Relaxed structures: Fm-3m SrTe(100) on Pm-3m BaSnO3(100)

4 cells of SrTe(100) on 5 of BaSnO3(100), with [01-1] along [012]; the film is strained by −2.4% and −2.4% in the plane and +0.8% along its normal. The learned potential PET-MAD placed the film on the substrate, for up to three pairs of terminations. DFT then relaxed up to 6 Å on each side of the interface, with the rest of the substrate held and the rest of the film rigid, and the same atoms of each slab alone.

The interface (25 Ba, 75 O, 25 Sn, 24 Sr and 24 Te atoms), relaxed in r2SCAN+rVV10:
173
Lattice="4.1233 8.2465 0 -8.2465 4.1233 0 0 0 51.84" pbc="T T F"
O -2.065 2.06 6.74
O -6.188 6.183 6.74
O -2.065 6.183 6.74
O 2.059 6.183 6.74
O -2.065 10.307 6.74
Ba -8.245 4.122 6.864
Ba -4.122 4.122 6.864
Ba 0.001 4.122 6.864
Ba -4.122 8.245 6.864
Ba 0.001 8.245 6.864
Sn -2.063 2.059 8.779
O 0 2.06 8.8
O -6.184 4.122 8.8
O -2.061 4.122 8.8
Sn -6.186 6.183 8.779
O -4.123 6.183 8.8
Sn -2.063 6.183 8.779
O 0 6.183 8.8
Sn 2.061 6.183 8.779
O -6.184 8.245 8.8
O -2.061 8.245 8.8
O 2.062 8.245 8.8
O -4.123 10.307 8.8
Sn -2.063 10.306 8.779
O 0 10.307 8.8
O -2.063 2.062 10.849
O -6.186 6.185 10.849
O -2.063 6.185 10.849
O 2.061 6.185 10.849
O -2.063 10.309 10.849
Ba -4.126 4.12 10.878
Ba -0.003 4.12 10.878
Ba -4.126 8.244 10.878
Ba -0.002 8.244 10.878
Ba 4.121 8.244 10.878
O -4.123 2.062 12.913
Sn -2.062 2.062 12.913
O 0 2.062 12.913
O -6.185 4.123 12.913
O -2.062 4.123 12.913
O 2.062 4.123 12.913
Sn -6.185 6.185 12.913
O -4.123 6.185 12.913
Sn -2.062 6.185 12.913
O 0 6.185 12.913
Sn 2.062 6.185 12.913
O -2.062 8.247 12.913
O 2.062 8.246 12.913
O -4.123 10.308 12.913
Sn -2.062 10.308 12.913
Ba 0 0 14.974
O -2.062 2.062 14.974
Ba -4.123 4.123 14.974
Ba 0 4.123 14.974
O -6.185 6.185 14.974
O -2.062 6.185 14.974
O 2.062 6.185 14.974
Ba -4.123 8.246 14.974
Ba 0 8.246 14.974
O -2.062 10.308 14.974
O -4.123 2.062 17.036
Sn -2.062 2.062 17.036
O 0 2.062 17.036
O -6.185 4.123 17.036
O -2.062 4.123 17.036
O 2.062 4.123 17.036
Sn -6.185 6.185 17.036
O -4.123 6.185 17.036
Sn -2.062 6.185 17.036
O 0 6.185 17.036
Sn 2.062 6.185 17.036
O -2.062 8.247 17.036
O 2.062 8.246 17.036
O -4.123 10.308 17.036
Sn -2.062 10.308 17.036
Ba 0 0 19.098
O -2.062 2.062 19.098
Ba -4.123 4.123 19.098
Ba 0 4.123 19.098
O -6.185 6.185 19.098
O -2.062 6.185 19.098
O 2.062 6.185 19.098
Ba -4.123 8.246 19.098
Ba 0 8.246 19.098
O -2.062 10.308 19.098
O -0.01 2.051 21.141
O -6.174 4.114 21.141
O 2.051 4.133 21.141
Sn -6.185 6.185 21.11
O -4.114 6.196 21.141
Sn -2.058 2.062 21.165
O -2.062 4.123 21.152
Sn -2.065 6.184 21.165
O -0.001 6.189 21.18
Sn 2.062 6.182 21.165
O -2.058 8.248 21.18
O 2.058 8.245 21.18
O -4.123 10.308 21.152
Sn -2.062 10.312 21.165
O 0.001 10.304 21.18
O -6.185 6.185 23.087
Ba -4.104 4.094 23.227
Ba -0.019 4.153 23.228
Ba 0 8.247 23.237
Ba 4.094 8.227 23.228
Ba -4.094 8.266 23.227
O -2.059 2.12 23.257
O -2.064 6.126 23.257
O 2.12 6.182 23.257
O -2.12 10.311 23.257
Sn -6.185 6.185 25.048
O 0.043 2.075 25.065
O -6.198 4.167 25.065
O -4.167 6.172 25.065
O -6.172 8.203 25.065
Sn -1.974 2.028 25.319
Sn 2.028 6.097 25.319
Sn -2.149 6.219 25.319
O -0.077 6.308 25.288
O 1.939 8.17 25.289
O -1.939 8.323 25.289
O 0.077 10.186 25.289
Sn -2.028 10.396 25.319
O -2.062 4.123 25.659
O -4.123 10.308 25.659
Sr 0 8.247 27.055
Te -1.106 1.115 28.208
Te -5.238 3.017 28.208
Sr -2.062 4.123 28.175
Te 1.114 5.229 28.208
Te -3.018 7.132 28.208
Sr -4.124 10.308 28.175
Sr -6.185 6.185 28.488
Sr -1.092 1.027 31.602
Sr -5.151 3.032 31.602
Te -2.062 4.123 31.575
Sr 1.026 5.215 31.602
Te -6.186 6.185 31.642
Sr -3.033 7.22 31.602
Te -0.001 8.247 31.629
Te -4.124 10.308 31.575
Te -1.032 1.031 34.952
Te -5.155 3.092 34.952
Sr -2.062 4.123 34.952
Te 1.03 5.154 34.952
Sr -6.186 6.185 34.952
Te -3.093 7.216 34.952
Sr -0.001 8.246 34.952
Sr -4.124 10.308 34.952
Sr -1.032 1.031 38.32
Sr -5.155 3.092 38.32
Te -2.062 4.123 38.32
Sr 1.03 5.154 38.32
Te -6.186 6.185 38.32
Sr -3.093 7.216 38.32
Te -0.001 8.246 38.32
Te -4.124 10.308 38.32
Te -1.029 1.036 41.644
Te -5.153 3.098 41.644
Te 1.032 5.159 41.644
Te -3.091 7.221 41.644
Sr -2.059 4.126 41.69
Sr -6.182 6.187 41.69
Sr 0.003 8.249 41.69
Sr -4.121 10.311 41.69
Sr -1.029 1.031 44.919
Sr -5.153 3.093 44.919
Sr 1.032 5.154 44.919
Sr -3.091 7.216 44.919
Te -2.061 4.126 45.057
Te -6.185 6.188 45.057
Te 0 8.249 45.057
Te -4.123 10.311 45.057

The strained slab of Fm-3m SrTe(100) alone (24 Sr and 24 Te atoms), relaxed in r2SCAN+rVV10:
48
Lattice="4.1233 8.2465 0 -8.2465 4.1233 0 0 0 30.24" pbc="T T F"
Te -1.034 1.03 6.699
Te -5.157 3.092 6.699
Te 1.028 5.154 6.699
Te -3.096 7.215 6.699
Sr -2.063 4.12 6.838
Sr -6.187 6.182 6.838
Sr -0.002 8.244 6.838
Sr -4.125 10.305 6.838
Sr -1.033 1.029 10.067
Sr -5.156 3.091 10.067
Te -2.065 4.124 10.112
Sr 1.029 5.152 10.067
Te -6.188 6.186 10.112
Sr -3.095 7.214 10.067
Te -0.003 8.248 10.112
Te -4.127 10.309 10.112
Te -1.034 1.028 13.436
Te -5.157 3.09 13.436
Sr -2.065 4.121 13.436
Te 1.028 5.151 13.436
Sr -6.188 6.182 13.436
Te -3.096 7.213 13.436
Sr -0.003 8.244 13.436
Sr -4.127 10.306 13.436
Sr -1.034 1.028 16.803
Sr -5.157 3.09 16.803
Te -2.065 4.121 16.803
Sr 1.028 5.151 16.803
Te -6.188 6.182 16.803
Sr -3.096 7.213 16.803
Te -0.003 8.244 16.803
Te -4.127 10.306 16.803
Te -1.032 1.033 20.127
Te -5.155 3.095 20.127
Te 1.03 5.157 20.127
Te -3.094 7.218 20.127
Sr -2.061 4.123 20.173
Sr -6.185 6.185 20.173
Sr 0 8.246 20.173
Sr -4.123 10.308 20.173
Sr -1.032 1.029 23.402
Sr -5.155 3.09 23.402
Sr 1.03 5.152 23.402
Sr -3.094 7.214 23.402
Te -2.064 4.124 23.541
Te -6.187 6.185 23.541
Te -0.002 8.247 23.541
Te -4.125 10.309 23.541

The interface (25 Ba, 75 O, 25 Sn, 24 Sr and 24 Te atoms), relaxed in r2SCAN+rVV10:
173
Lattice="4.1233 8.2465 0 -8.2465 4.1233 0 0 0 51.84" pbc="T T F"
Sn -2.063 2.06 6.676
O -0.001 2.059 6.657
O -6.182 4.122 6.657
O -2.059 4.122 6.657
Sn -6.187 6.184 6.676
O -4.124 6.182 6.657
Sn -2.063 6.184 6.676
O -0.001 6.182 6.657
Sn 2.06 6.184 6.676
O -6.182 8.245 6.657
O -2.059 8.245 6.657
O 2.064 8.245 6.657
O -4.124 10.306 6.657
Sn -2.063 10.307 6.676
O -0.001 10.306 6.657
Ba -4.125 4.12 8.649
Ba -0.002 4.12 8.649
Ba -4.125 8.243 8.649
Ba -0.002 8.243 8.649
Ba 4.122 8.243 8.649
O -2.062 2.061 8.702
O -6.185 6.184 8.702
O -2.062 6.184 8.702
O 2.062 6.184 8.702
O -2.062 10.307 8.702
O -4.123 2.061 10.758
Sn -2.061 2.06 10.764
O 0.001 2.061 10.758
O -6.183 4.122 10.759
O -2.059 4.122 10.759
Sn -6.184 6.183 10.764
O -4.123 6.184 10.758
Sn -2.061 6.183 10.764
O 0.001 6.184 10.758
Sn 2.062 6.183 10.764
O -6.183 8.245 10.759
O -2.059 8.245 10.759
O 2.064 8.245 10.759
O -4.122 10.308 10.758
Sn -2.061 10.306 10.764
Ba 0 0 12.819
O -2.062 2.062 12.819
Ba -4.123 4.123 12.819
Ba 0 4.123 12.819
O -6.185 6.185 12.819
O -2.062 6.185 12.819
O 2.062 6.185 12.819
Ba -4.123 8.246 12.819
Ba 0 8.246 12.819
O -2.062 10.308 12.819
O -4.123 2.062 14.88
Sn -2.062 2.062 14.88
O 0 2.062 14.88
O -6.185 4.123 14.88
O -2.062 4.123 14.88
O 2.062 4.123 14.88
Sn -6.185 6.185 14.88
O -4.123 6.185 14.88
Sn -2.062 6.185 14.88
O 0 6.185 14.88
Sn 2.062 6.185 14.88
O -2.062 8.247 14.88
O 2.062 8.246 14.88
O -4.123 10.308 14.88
Sn -2.062 10.308 14.88
Ba 0 0 16.942
O -2.062 2.062 16.942
Ba -4.123 4.123 16.942
Ba 0 4.123 16.942
O -6.185 6.185 16.942
O -2.062 6.185 16.942
O 2.062 6.185 16.942
Ba -4.123 8.246 16.942
Ba 0 8.246 16.942
O -2.062 10.308 16.942
O -4.123 2.062 19.003
Sn -2.062 2.062 19.003
O 0 2.062 19.003
O -6.185 4.123 19.003
O -2.062 4.123 19.003
O 2.062 4.123 19.003
Sn -6.185 6.185 19.003
O -4.123 6.185 19.003
Sn -2.062 6.185 19.003
O 0 6.185 19.003
Sn 2.062 6.185 19.003
O -2.062 8.247 19.003
O 2.062 8.246 19.003
O -4.123 10.308 19.003
Sn -2.062 10.308 19.003
Ba -4.109 4.107 21.041
Ba 0 4.123 21.039
O -2.05 6.148 21.048
O -6.197 6.221 21.047
Ba 0.019 8.249 21.041
Ba 4.104 8.243 21.041
Ba -4.137 8.263 21.041
O -2.073 2.046 21.081
O 2.073 6.201 21.081
O -2.062 10.307 21.056
O -6.183 4.101 23.009
O -4.123 6.185 23.039
O -2.065 8.268 23.012
O 0.001 2.07 23.072
Sn -6.183 6.165 23.092
Sn -2.064 6.204 23.095
O -0.002 6.176 23.072
Sn -2.061 10.308 23.116
Sn -2.031 2.049 23.2
O -4.079 2.074 23.178
O -2.063 4.112 23.165
O 2.063 4.133 23.161
Sn 2.03 6.195 23.2
O 2.062 8.245 23.2
O -4.167 10.295 23.18
Ba -8.123 4.061 25.044
Ba 0 4.119 25.017
Ba -4.075 4.189 25.044
Ba -4.172 8.185 25.044
Ba -0.122 8.307 25.045
O -6.144 6.066 25.09
O -2.105 6.305 25.093
O -2.06 10.311 25.127
O -1.862 2.07 25.333
O 1.859 6.166 25.332
Sr -1.249 2.038 27.926
Sr 1.233 6.17 27.932
Te -2.066 5.129 28.31
Te -6.197 7.195 28.308
Te -0.077 9.226 28.461
Te -4.061 11.342 28.455
Sr -5.171 4.127 28.729
Sr -3.092 8.191 28.73
Te -1.047 2.03 31.693
Sr -2.016 5.098 31.745
Te 1.03 6.163 31.693
Sr -6.249 7.218 31.744
Sr 0.029 9.227 31.805
Sr -4.169 11.336 31.802
Te -5.157 4.106 31.876
Te -3.107 8.21 31.876
Sr -1.04 2.034 35.139
Sr -5.163 4.095 35.139
Te -2.071 5.126 35.139
Sr 1.022 6.157 35.139
Te -6.194 7.188 35.139
Sr -3.101 8.219 35.139
Te -0.009 9.249 35.139
Te -4.132 11.311 35.139
Te -1.04 2.034 38.507
Te -5.163 4.095 38.507
Sr -2.071 5.126 38.507
Te 1.022 6.157 38.507
Sr -6.194 7.188 38.507
Te -3.101 8.219 38.507
Sr -0.009 9.249 38.507
Sr -4.132 11.311 38.507
Te -2.068 5.131 41.831
Te -6.192 7.193 41.831
Te -0.007 9.255 41.831
Te -4.13 11.316 41.831
Sr -1.036 2.036 41.877
Sr -5.16 4.098 41.877
Sr 1.025 6.16 41.877
Sr -3.098 8.221 41.877
Sr -2.068 5.127 45.105
Sr -6.192 7.188 45.105
Sr -0.007 9.25 45.105
Sr -4.13 11.312 45.105
Te -1.039 2.037 45.244
Te -5.162 4.098 45.244
Te 1.023 6.16 45.244
Te -3.1 8.222 45.244
